Relaxed crystal structures

Ca6Fe7V3O24 (I-43d), relaxed in r2SCAN+U:
{"group": "I-43d", "cell": {"a": 12.463}, "sites": [["Ca", "24d", 0.1248, 0, 0.25], ["Fe", "12a", 0.375, 0, 0.25], ["Fe", "16c", 0.2368, 0.2368, 0.2368], ["V", "12b", 0.875, 0, 0.25], ["O", "48e", 0.0268, 0.0602, 0.6543], ["O", "48e", 0.04, 0.4579, 0.1497]]}

Ca8Fe5Al3O20 (P1), relaxed in r2SCAN+U:
{"group": "P1", "cell": {"a": 5.428, "b": 8.341, "c": 10.579, "alpha": 108.48, "beta": 90.01, "gamma": 108.91}, "sites": [["Ca", "1a", 0, 0, 0], ["Ca", "1a", 0.0006, 0.9999, 0.4967], ["Ca", "1a", 0.2901, 0.5787, 0.1437], ["Ca", "1a", 0.2916, 0.5797, 0.6435], ["Ca", "1a", 0.5425, 0.9992, 0.7483], ["Ca", "1a", 0.5445, 1.0004, 0.2492], ["Ca", "1a", 0.8333, 0.5791, 0.3905], ["Ca", "1a", 0.8347, 0.5789, 0.8957], ["Fe", "1a", 0.231, 0.2893, 0.2971], ["Fe", "1a", 0.2341, 0.2934, 0.799], ["Fe", "1a", 0.6006, 0.2864, 0.5463], ["Fe", "1a", 0.603, 0.2889, 0.048], ["Fe", "1a", 0.917, 0.7891, 0.7001], ["Al", "1a", 0.4168, 0.789, 0.4457], ["Al", "1a", 0.4175, 0.79, 0.9541], ["Al", "1a", 0.9173, 0.7899, 0.1995], ["O", "1a", 0.1749, 0.8104, 0.081], ["O", "1a", 0.1784, 0.8092, 0.328], ["O", "1a", 0.1835, 0.8117, 0.5754], ["O", "1a", 0.19, 0.8136, 0.835], ["O", "1a", 0.225, 0.519, 0.3862], ["O", "1a", 0.2285, 0.521, 0.8941], ["O", "1a", 0.2794, 0.2889, 0.118], ["O", "1a", 0.2795, 0.2896, 0.6185], ["O", "1a", 0.5551, 0.2911, 0.3683], ["O", "1a", 0.5546, 0.2884, 0.8686], ["O", "1a", 0.6064, 0.0571, 0.5207], ["O", "1a", 0.6089, 0.061, 0.0293], ["O", "1a", 0.6453, 0.7665, 0.8233], ["O", "1a", 0.6498, 0.7653, 0.5638], ["O", "1a", 0.6551, 0.7689, 0.3178], ["O", "1a", 0.6605, 0.7703, 0.071], ["O", "1a", 0.8354, 0.5198, 0.139], ["O", "1a", 0.8408, 0.509, 0.6419], ["O", "1a", 0.9937, 0.0694, 0.7802], ["O", "1a", 0.9989, 0.0595, 0.2755]]}

Ca8Fe5Al3O20 (Pm), relaxed in r2SCAN+U:
{"group": "Pm", "cell": {"a": 5.626, "b": 14.417, "c": 5.378, "beta": 90.03}, "sites": [["Ca", "2c", 0.027, 0.1423, 0.492], ["Ca", "2c", 0.4692, 0.1427, 0.99], ["Ca", "2c", 0.9675, 0.3603, 0.4951], ["Ca", "2c", 0.5287, 0.3603, 0.9948], ["Fe", "2c", -0.0012, 0.2524, 0.0043], ["Fe", "2c", 0.4979, 0.2515, 0.504], ["Fe", "1a", 0.9205, 0, 0.958], ["Al", "1a", 0.565, 0, 0.4588], ["Al", "1b", 0.0741, 0.5, 0.9629], ["Al", "1b", 0.4225, 0.5, 0.4631], ["O", "2c", 0.2498, 0.2671, 0.2557], ["O", "2c", 0.247, 0.2667, 0.7549], ["O", "2c", 0.7412, 0.2368, 0.2498], ["O", "2c", 0.7545, 0.2367, 0.7497], ["O", "2c", 0.0693, 0.1099, 0.0332], ["O", "2c", 0.424, 0.1043, 0.5359], ["O", "2c", 0.9255, 0.397, 0.0301], ["O", "2c", 0.5709, 0.3969, 0.5305], ["O", "1a", 0.8531, 0, 0.6038], ["O", "1a", 0.6192, 0, 0.128], ["O", "1b", 0.1483, 0.5, 0.6356], ["O", "1b", 0.3481, 0.5, 0.1356]]}

Sr3Fe3TaSi2O14 (P321), relaxed in r2SCAN+U:
{"group": "P321", "cell": {"a": 8.33, "c": 5.141}, "sites": [["Sr", "3e", 0.43, 0, 0], ["Fe", "3f", 0.751, 0, 0.5], ["Ta", "1a", 0, 0, 0], ["Si", "2d", "1/3", "2/3", 0.4606], ["O", "2d", "1/3", "2/3", 0.7718], ["O", "6g", 0.0859, 0.2191, 0.77], ["O", "6g", 0.1671, 0.6922, 0.3288]]}

ZnFeCrO4 (Imma), relaxed in r2SCAN+U:
{"group": "Imma", "cell": {"a": 5.93, "b": 5.943, "c": 8.372}, "sites": [["Zn", "4e", 0, 0.25, 0.6267], ["Fe", "4c", 0.25, 0.25, 0.25], ["Cr", "4a", 0, 0, 0], ["O", "8h", 0, 0.0192, 0.2377], ["O", "8i", 0.2256, 0.25, 0.0078]]}
